Relaxed structures from a DFT study of the N vacancy at the threading edge (a-type) dislocation in GaN (P63mc)

They can include metastable forms and reference structures, such as a clean host or a free molecule. Learned potentials proposed many of the starting structures, and made any amorphous part.

The defect in the dipole's cell (Ga340N339, charge +1), relaxed in r2SCAN:
679
Lattice="27.1054 0 -0.0001 1.511 27.6512 -0.0001 0 0 10.3674" pbc="T T T"
Ga 26.245 1.755 -0.001
Ga 4.12 4.735 0
Ga 7.867 4.753 0
Ga 17.974 9.807 0
Ga 21.074 9.773 0
Ga 14.911 9.944 0
Ga 24.165 9.851 0
Ga 27.194 10.045 -0.001
Ga 11.896 10.13 0.001
Ga 19.52 12.544 0.001
Ga 22.58 12.566 0.001
Ga 16.498 12.694 0
Ga 13.503 12.896 0.001
Ga 10.528 13.121 0.002
Ga 4.451 13.266 -0.001
Ga 7.514 13.284 0.001
Ga 18.054 15.422 0
Ga 15.082 15.664 0.002
Ga 26.979 15.768 0
Ga 12.082 15.861 0.006
Ga 2.893 15.973 0.003
Ga 9.047 16.008 0.009
Ga 5.968 16.054 0.005
Ga 16.737 18.417 0.006
Ga 25.325 18.478 0.004
Ga 13.706 18.605 0.009
Ga 1.267 18.684 0.005
Ga 10.624 18.739 0.012
Ga 4.373 18.795 0.008
Ga 7.508 18.81 0.009
Ga 18.854 21.112 0.002
Ga 23.207 21.134 0
Ga 15.582 21.288 0.002
Ga 26.495 21.334 -0.001
Ga 2.648 21.49 0.002
Ga 9.118 21.542 0.019
Ga 12.35 21.453 0.006
Ga 5.884 21.563 0.005
Ga 21.033 23.701 0.006
Ga 17.532 23.898 0.005
Ga 24.542 23.916 0.005
Ga 14.154 24.08 0.004
Ga 27.942 24.102 0.001
Ga 4.187 24.247 0.003
Ga 10.817 24.228 0.002
Ga 7.498 24.286 0.002
Ga 19.348 26.495 -0.001
Ga 22.718 26.497 -0.001
Ga 15.945 26.664 0.002
Ga 26.136 26.667 0.002
Ga 2.437 26.844 0.001
Ga 12.557 26.839 0.001
Ga 5.83 26.995 0
Ga 9.176 26.994 0.002
N 17.976 9.817 1.945
N 21.077 9.78 1.944
N 24.171 9.859 1.943
N 14.905 9.957 1.947
N 11.877 10.147 1.946
N 27.211 10.055 1.942
N 3.036 10.378 1.923
N 8.943 10.42 1.925
N 5.989 10.651 1.9
N 19.526 12.562 1.936
N 22.573 12.583 1.935
N 16.503 12.707 1.942
N 25.582 12.777 1.938
N 13.508 12.919 1.946
N 1.437 13.069 1.937
N 10.533 13.139 1.941
N 4.439 13.296 1.93
N 7.527 13.317 1.932
N 21.037 15.294 1.919
N 18.046 15.431 1.932
N 24.023 15.473 1.93
N 15.082 15.687 1.946
N 26.974 15.785 1.94
N 12.086 15.884 1.947
N 2.887 15.993 1.941
N 9.058 16.035 1.946
N 5.972 16.073 1.943
N 19.572 18.111 1.91
N 22.487 18.128 1.909
N 16.692 18.442 1.942
N 25.364 18.499 1.939
N 13.684 18.624 1.95
N 1.286 18.697 1.945
N 4.384 18.804 1.95
N 18.587 21.155 1.93
N 23.465 21.176 1.929
N 26.579 21.343 1.949
N 19.52 1.532 1.963
N 16.191 1.587 1.964
N 22.857 1.574 1.964
N 12.816 1.744 1.964
N 26.251 1.725 1.963
N 2.561 1.908 1.966
N 9.421 1.923 1.967
N 5.995 2.085 1.973
N 17.88 4.279 1.958
N 21.164 4.264 1.958
N 24.473 4.335 1.959
N 14.584 4.371 1.96
N 0.732 4.494 1.962
N 11.241 4.534 1.963
N 4.169 4.706 1.971
N 7.817 4.725 1.972
N 19.523 7.01 1.952
N 22.734 7.031 1.952
N 16.321 7.075 1.953
N 25.956 7.144 1.953
N 13.119 7.213 1.955
N 2.094 7.361 1.951
N 9.892 7.413 1.953
N 5.212 7.796 1.95
N 6.78 7.807 1.951
N 7.511 18.828 1.953
N 10.622 18.764 1.955
N 15.49 21.301 1.952
N 12.312 21.447 1.959
N 2.679 21.484 1.954
N 9.114 21.538 1.967
N 5.903 21.55 1.959
N 21.029 23.639 1.982
N 17.512 23.885 1.97
N 24.557 23.9 1.969
N 14.136 24.061 1.964
N 27.955 24.081 1.962
N 4.199 24.222 1.963
N 10.804 24.207 1.964
N 7.511 24.265 1.964
N 19.35 26.461 1.97
N 22.713 26.461 1.97
N 15.939 26.636 1.966
N 26.14 26.636 1.965
N 2.443 26.812 1.964
N 12.552 26.811 1.965
N 5.832 26.964 1.967
N 9.18 26.965 1.968
Ga 19.916 19.935 2.494
Ga 22.142 19.951 2.494
Ga 17.851 0.675 2.59
Ga 21.192 0.674 2.59
Ga 14.473 0.829 2.592
Ga 24.584 0.825 2.592
Ga 0.886 1.002 2.593
Ga 11.085 1.006 2.593
Ga 4.307 1.173 2.59
Ga 7.68 1.177 2.59
Ga 16.217 3.439 2.59
Ga 19.52 3.382 2.591
Ga 22.83 3.424 2.59
Ga 12.881 3.589 2.591
Ga 26.185 3.566 2.591
Ga 2.482 3.752 2.595
Ga 9.498 3.771 2.595
Ga 5.994 3.969 2.596
Ga 17.908 6.123 2.591
Ga 21.135 6.108 2.591
Ga 14.685 6.217 2.591
Ga 24.374 6.177 2.59
Ga 0.529 6.332 2.59
Ga 11.449 6.378 2.59
Ga 3.818 6.532 2.591
Ga 8.175 6.554 2.592
Ga 19.52 8.848 2.593
Ga 16.402 8.916 2.594
Ga 22.65 8.869 2.593
Ga 25.757 8.981 2.594
Ga 13.324 9.057 2.595
Ga 1.7 9.187 2.595
Ga 10.291 9.246 2.596
Ga 4.611 9.553 2.589
Ga 7.378 9.569 2.589
Ga 17.98 11.648 2.593
Ga 21.058 11.608 2.592
Ga 24.131 11.69 2.592
Ga 14.946 11.799 2.594
Ga 27.151 11.896 2.591
Ga 11.947 11.996 2.594
Ga 3.007 12.197 2.591
Ga 8.973 12.239 2.593
Ga 5.987 12.405 2.592
Ga 19.513 14.377 2.59
Ga 22.575 14.398 2.589
Ga 16.501 14.538 2.592
Ga 25.582 14.606 2.59
Ga 13.527 14.764 2.594
Ga 1.436 14.898 2.592
Ga 10.531 14.966 2.596
Ga 4.445 15.097 2.595
Ga 7.506 15.117 2.597
Ga 21.037 17.09 2.574
Ga 18.059 17.247 2.587
Ga 24.013 17.289 2.586
Ga 15.134 17.53 2.594
Ga 26.935 17.619 2.592
Ga 12.12 17.715 2.596
Ga 2.857 17.812 2.595
Ga 5.948 17.889 2.596
Ga 9.052 17.852 2.597
Ga 16.986 20.262 2.588
Ga 25.08 20.313 2.587
Ga 13.865 20.452 2.589
Ga 28.218 20.519 2.588
Ga 4.301 20.628 2.592
Ga 10.695 20.588 2.592
Ga 7.501 20.651 2.592
Ga 19.163 22.913 2.593
Ga 22.905 22.931 2.593
Ga 15.768 23.121 2.587
Ga 26.313 23.157 2.587
Ga 2.556 23.313 2.59
Ga 12.439 23.283 2.589
Ga 5.859 23.388 2.591
Ga 9.144 23.377 2.589
Ga 21.032 25.546 2.589
Ga 17.601 25.721 2.591
Ga 24.47 25.732 2.591
Ga 14.209 25.899 2.592
Ga 27.882 25.913 2.592
Ga 4.164 26.066 2.591
Ga 7.505 26.117 2.59
Ga 10.837 26.057 2.59
N 17.911 6.127 4.544
N 21.128 6.114 4.544
N 14.709 6.216 4.543
N 24.349 6.181 4.543
N 0.448 6.323 4.54
N 11.533 6.363 4.541
N 3.562 6.489 4.52
N 8.438 6.509 4.521
N 19.516 8.843 4.537
N 16.403 8.906 4.538
N 22.644 8.863 4.536
N 13.341 9.042 4.537
N 25.742 8.969 4.534
N 1.663 9.167 4.53
N 10.333 9.223 4.533
N 4.539 9.539 4.501
N 7.454 9.556 4.502
N 17.968 11.632 4.532
N 21.057 11.595 4.531
N 24.141 11.674 4.53
N 14.938 11.784 4.536
N 27.159 11.882 4.532
N 11.943 11.979 4.537
N 3.005 12.194 4.523
N 8.979 12.236 4.526
N 5.99 12.372 4.512
N 19.499 14.35 4.521
N 22.589 14.371 4.52
N 16.493 14.528 4.531
N 25.591 14.597 4.528
N 13.516 14.749 4.539
N 1.446 14.89 4.531
N 10.523 14.96 4.537
N 4.455 15.085 4.53
N 7.5 15.105 4.532
N 21.038 17.014 4.491
N 18.082 17.246 4.516
N 23.991 17.289 4.515
N 15.147 17.519 4.539
N 26.922 17.612 4.535
N 12.118 17.713 4.545
N 2.858 17.808 4.538
N 9.049 17.849 4.543
N 5.952 17.89 4.542
N 20.245 19.858 4.543
N 21.814 19.869 4.543
N 17.131 20.252 4.546
N 24.934 20.305 4.544
N 28.179 20.522 4.547
N 4.297 20.636 4.549
N 17.846 0.697 4.558
N 21.195 0.698 4.558
N 14.47 0.85 4.556
N 24.584 0.852 4.555
N 0.887 1.028 4.557
N 11.084 1.024 4.558
N 4.314 1.2 4.562
N 7.675 1.199 4.562
N 19.519 3.396 4.551
N 22.829 3.442 4.551
N 16.216 3.454 4.552
N 12.887 3.601 4.552
N 26.178 3.584 4.552
N 2.471 3.764 4.559
N 9.512 3.778 4.56
N 5.996 4.024 4.572
N 13.901 20.452 4.552
N 10.698 20.594 4.571
N 7.507 20.659 4.569
N 19.207 22.939 4.565
N 22.858 22.959 4.564
N 15.783 23.129 4.558
N 26.296 23.171 4.556
N 2.554 23.33 4.554
N 12.439 23.292 4.555
N 5.862 23.4 4.553
N 9.144 23.38 4.573
N 21.031 25.578 4.566
N 17.603 25.74 4.56
N 24.467 25.756 4.559
N 14.207 25.917 4.557
N 27.882 25.939 4.556
N 4.17 26.09 4.557
N 7.506 26.128 4.557
N 10.832 26.07 4.559
Ga 4.884 7.714 5.085
Ga 7.11 7.729 5.086
Ga 16.19 1.614 5.182
Ga 19.521 1.555 5.182
Ga 22.859 1.604 5.182
Ga 12.821 1.769 5.182
Ga 26.245 1.755 5.183
Ga 2.553 1.935 5.182
Ga 9.427 1.947 5.182
Ga 5.994 2.122 5.18
Ga 17.882 4.294 5.18
Ga 21.162 4.282 5.18
Ga 14.592 4.386 5.179
Ga 24.465 4.354 5.179
Ga 0.71 4.509 5.177
Ga 11.263 4.545 5.176
Ga 4.12 4.735 5.183
Ga 7.866 4.753 5.184
Ga 19.522 7.014 5.181
Ga 22.72 7.036 5.18
Ga 16.334 7.076 5.18
Ga 25.91 7.146 5.178
Ga 13.167 7.21 5.178
Ga 1.945 7.352 5.178
Ga 10.043 7.401 5.179
Ga 17.974 9.807 5.184
Ga 21.074 9.773 5.183
Ga 14.911 9.944 5.184
Ga 24.165 9.851 5.184
Ga 27.194 10.045 5.183
Ga 11.896 10.13 5.184
Ga 3.012 10.375 5.178
Ga 8.969 10.415 5.179
Ga 5.99 10.574 5.167
Ga 19.52 12.544 5.185
Ga 22.58 12.566 5.184
Ga 16.498 12.694 5.184
Ga 25.588 12.765 5.183
Ga 13.503 12.896 5.185
Ga 1.443 13.057 5.182
Ga 10.528 13.122 5.185
Ga 4.451 13.265 5.183
Ga 7.514 13.284 5.184
Ga 21.039 15.257 5.182
Ga 18.055 15.422 5.183
Ga 24.019 15.466 5.182
Ga 15.082 15.664 5.185
Ga 26.979 15.768 5.184
Ga 12.083 15.861 5.188
Ga 2.893 15.973 5.186
Ga 9.047 16.009 5.189
Ga 5.968 16.054 5.187
Ga 19.649 18.094 5.18
Ga 22.415 18.111 5.18
Ga 16.737 18.417 5.189
Ga 25.325 18.478 5.188
Ga 13.706 18.605 5.189
Ga 1.267 18.684 5.188
Ga 10.624 18.738 5.189
Ga 4.373 18.795 5.188
Ga 7.507 18.807 5.189
Ga 18.854 21.112 5.185
Ga 23.207 21.134 5.184
Ga 15.582 21.288 5.183
Ga 26.495 21.334 5.183
Ga 2.648 21.49 5.184
Ga 9.117 21.543 5.151
Ga 12.352 21.454 5.184
Ga 5.88 21.564 5.185
Ga 21.033 23.701 5.189
Ga 17.532 23.898 5.189
Ga 24.542 23.916 5.189
Ga 14.153 24.08 5.184
Ga 27.942 24.102 5.185
Ga 4.188 24.247 5.183
Ga 10.82 24.23 5.183
Ga 7.495 24.289 5.183
Ga 19.347 26.495 5.183
Ga 22.718 26.497 5.183
Ga 15.945 26.664 5.185
Ga 26.136 26.667 5.185
Ga 2.437 26.844 5.184
Ga 12.557 26.839 5.183
Ga 5.831 26.995 5.182
Ga 9.176 26.994 5.182
N 19.52 1.531 7.147
N 16.19 1.587 7.148
N 22.857 1.574 7.148
N 12.813 1.741 7.148
N 26.251 1.725 7.147
N 17.88 4.278 7.142
N 21.164 4.264 7.142
N 24.473 4.334 7.143
N 14.583 4.37 7.144
N 0.733 4.493 7.146
N 11.24 4.533 7.147
N 19.523 7.01 7.136
N 22.734 7.031 7.136
N 16.321 7.074 7.137
N 25.956 7.144 7.137
N 13.119 7.213 7.139
N 2.094 7.361 7.135
N 9.892 7.413 7.136
N 5.212 7.797 7.134
N 6.781 7.807 7.135
N 17.976 9.817 7.129
N 21.077 9.78 7.127
N 24.171 9.859 7.127
N 14.905 9.957 7.131
N 11.877 10.148 7.129
N 27.212 10.055 7.126
N 3.036 10.379 7.107
N 8.943 10.421 7.108
N 5.989 10.652 7.084
N 19.525 12.562 7.12
N 22.573 12.583 7.119
N 16.502 12.707 7.125
N 25.583 12.777 7.122
N 13.507 12.921 7.13
N 1.437 13.07 7.12
N 10.533 13.14 7.124
N 4.441 13.299 7.114
N 7.528 13.319 7.115
N 21.036 15.295 7.103
N 18.046 15.431 7.116
N 24.023 15.474 7.114
N 15.081 15.689 7.129
N 26.975 15.785 7.124
N 12.083 15.89 7.131
N 2.889 15.994 7.125
N 9.058 16.039 7.128
N 5.976 16.081 7.127
N 19.571 18.111 7.093
N 22.487 18.128 7.093
N 16.69 18.443 7.126
N 25.365 18.499 7.123
N 13.679 18.626 7.132
N 1.288 18.698 7.128
N 4.388 18.806 7.132
N 7.526 18.843 7.135
N 10.61 18.776 7.135
N 18.585 21.156 7.114
N 23.465 21.176 7.113
N 15.484 21.302 7.135
N 26.581 21.343 7.133
N 2.685 21.485 7.138
N 12.3 21.453 7.139
N 5.916 21.556 7.14
N 14.133 24.059 7.146
N 27.956 24.08 7.145
N 4.201 24.221 7.145
N 7.515 24.245 7.146
N 10.797 24.185 7.146
N 15.937 26.635 7.15
N 26.141 26.636 7.149
N 2.444 26.811 7.148
N 12.546 26.802 7.149
N 2.563 1.905 7.15
N 9.42 1.92 7.151
N 5.996 2.082 7.157
N 4.169 4.705 7.155
N 7.817 4.724 7.156
N 21.029 23.639 7.165
N 17.511 23.885 7.154
N 24.557 23.9 7.153
N 19.349 26.461 7.154
N 22.713 26.461 7.154
N 5.837 26.956 7.151
N 9.179 26.959 7.151
Ga 19.915 19.936 7.678
Ga 22.142 19.951 7.677
Ga 17.851 0.675 7.774
Ga 21.192 0.674 7.774
Ga 14.472 0.828 7.776
Ga 24.584 0.825 7.776
Ga 0.886 1.001 7.777
Ga 11.082 1.002 7.776
Ga 4.309 1.17 7.774
Ga 7.68 1.175 7.774
Ga 16.217 3.439 7.774
Ga 19.52 3.382 7.774
Ga 22.83 3.423 7.774
Ga 12.88 3.587 7.774
Ga 26.185 3.565 7.775
Ga 2.483 3.75 7.779
Ga 9.498 3.769 7.779
Ga 5.994 3.967 7.779
Ga 17.908 6.123 7.775
Ga 21.135 6.108 7.774
Ga 14.685 6.216 7.774
Ga 24.374 6.177 7.774
Ga 0.529 6.332 7.773
Ga 11.449 6.377 7.774
Ga 3.818 6.532 7.774
Ga 8.174 6.553 7.776
Ga 19.52 8.848 7.777
Ga 16.401 8.916 7.778
Ga 22.65 8.869 7.777
Ga 25.757 8.981 7.778
Ga 13.324 9.057 7.779
Ga 1.701 9.187 7.779
Ga 10.291 9.246 7.78
Ga 4.611 9.553 7.773
Ga 7.378 9.569 7.772
Ga 17.98 11.648 7.777
Ga 21.058 11.608 7.776
Ga 24.132 11.69 7.776
Ga 14.946 11.799 7.778
Ga 27.152 11.896 7.775
Ga 11.947 11.997 7.777
Ga 3.008 12.199 7.775
Ga 8.973 12.239 7.777
Ga 5.988 12.406 7.776
Ga 19.512 14.377 7.774
Ga 22.575 14.398 7.773
Ga 16.5 14.538 7.776
Ga 25.582 14.607 7.773
Ga 13.525 14.766 7.777
Ga 1.437 14.899 7.775
Ga 10.53 14.966 7.78
Ga 4.447 15.1 7.779
Ga 7.507 15.118 7.781
Ga 21.036 17.09 7.758
Ga 18.058 17.248 7.771
Ga 24.013 17.289 7.77
Ga 15.133 17.53 7.778
Ga 26.936 17.619 7.776
Ga 12.121 17.717 7.784
Ga 2.859 17.813 7.779
Ga 9.052 17.848 7.789
Ga 5.949 17.894 7.784
Ga 16.984 20.263 7.772
Ga 25.08 20.313 7.771
Ga 13.866 20.449 7.778
Ga 28.22 20.519 7.772
Ga 4.302 20.625 7.78
Ga 10.715 20.578 7.789
Ga 7.494 20.652 7.785
Ga 19.162 22.913 7.777
Ga 22.905 22.931 7.777
Ga 15.768 23.121 7.772
Ga 26.314 23.157 7.77
Ga 2.556 23.313 7.774
Ga 12.443 23.284 7.781
Ga 5.854 23.39 7.782
Ga 9.141 23.368 7.777
Ga 21.032 25.546 7.772
Ga 17.601 25.72 7.775
Ga 24.47 25.732 7.775
Ga 14.209 25.897 7.776
Ga 27.882 25.913 7.776
Ga 4.164 26.064 7.776
Ga 7.509 26.114 7.778
Ga 10.831 26.053 7.778
N 17.846 0.697 9.742
N 21.195 0.698 9.741
N 14.47 0.85 9.739
N 24.584 0.852 9.739
N 0.887 1.028 9.741
N 11.083 1.023 9.74
N 4.314 1.2 9.745
N 7.675 1.199 9.745
N 19.519 3.396 9.735
N 22.829 3.442 9.735
N 16.216 3.454 9.735
N 12.887 3.6 9.736
N 26.178 3.584 9.735
N 2.471 3.764 9.743
N 9.512 3.777 9.743
N 17.911 6.127 9.728
N 21.128 6.114 9.728
N 14.709 6.216 9.727
N 24.349 6.181 9.726
N 0.448 6.323 9.723
N 11.533 6.363 9.724
N 3.562 6.489 9.704
N 8.438 6.509 9.705
N 19.516 8.843 9.721
N 16.403 8.906 9.721
N 22.644 8.863 9.72
N 13.341 9.042 9.721
N 25.742 8.969 9.718
N 1.663 9.167 9.714
N 10.333 9.223 9.717
N 4.539 9.539 9.684
N 7.454 9.556 9.685
N 17.968 11.632 9.716
N 21.057 11.595 9.715
N 24.141 11.674 9.714
N 14.938 11.784 9.719
N 27.159 11.882 9.715
N 11.942 11.979 9.721
N 3.005 12.194 9.706
N 8.979 12.236 9.709
N 5.99 12.372 9.696
N 19.499 14.35 9.705
N 22.589 14.371 9.704
N 16.492 14.528 9.714
N 25.591 14.597 9.712
N 13.516 14.749 9.722
N 1.446 14.89 9.714
N 10.523 14.96 9.72
N 4.455 15.086 9.713
N 7.501 15.105 9.715
N 21.038 17.014 9.675
N 18.082 17.246 9.7
N 23.991 17.289 9.699
N 15.146 17.52 9.722
N 26.922 17.612 9.718
N 12.117 17.713 9.728
N 2.859 17.808 9.722
N 9.049 17.849 9.729
N 5.953 17.891 9.725
N 20.245 19.858 9.727
N 21.814 19.869 9.726
N 17.131 20.252 9.729
N 24.935 20.305 9.728
N 13.9 20.452 9.735
N 28.179 20.522 9.731
N 4.298 20.636 9.733
N 10.694 20.596 9.728
N 7.513 20.662 9.725
N 19.207 22.939 9.749
N 22.858 22.959 9.748
N 15.783 23.129 9.741
N 26.296 23.171 9.739
N 2.554 23.33 9.737
N 12.44 23.292 9.741
N 5.861 23.4 9.739
N 9.144 23.37 9.726
N 21.031 25.578 9.749
N 17.603 25.74 9.743
N 24.467 25.756 9.742
N 14.207 25.917 9.741
N 27.882 25.939 9.74
N 4.17 26.089 9.741
N 7.507 26.126 9.74
N 10.831 26.069 9.741
N 5.996 4.023 9.756
Ga 4.884 7.714 10.268
Ga 7.11 7.729 10.27
Ga 16.19 1.614 10.365
Ga 19.521 1.555 10.365
Ga 22.859 1.605 10.366
Ga 12.821 1.769 10.366
Ga 2.553 1.935 10.366
Ga 9.427 1.947 10.366
Ga 5.994 2.122 10.364
Ga 17.882 4.294 10.364
Ga 21.162 4.282 10.364
Ga 14.592 4.386 10.362
Ga 24.465 4.354 10.363
Ga 0.71 4.509 10.36
Ga 11.263 4.545 10.36
Ga 19.522 7.014 10.364
Ga 22.72 7.036 10.364
Ga 16.334 7.076 10.364
Ga 25.91 7.146 10.362
Ga 13.167 7.21 10.362
Ga 1.945 7.352 10.362
Ga 10.043 7.401 10.363
Ga 3.012 10.376 10.362
Ga 8.969 10.415 10.363
Ga 5.99 10.574 10.351
Ga 25.588 12.765 10.366
Ga 1.443 13.057 10.366
Ga 21.039 15.257 10.366
Ga 24.019 15.466 10.366
Ga 19.649 18.094 10.364
Ga 22.415 18.111 10.364
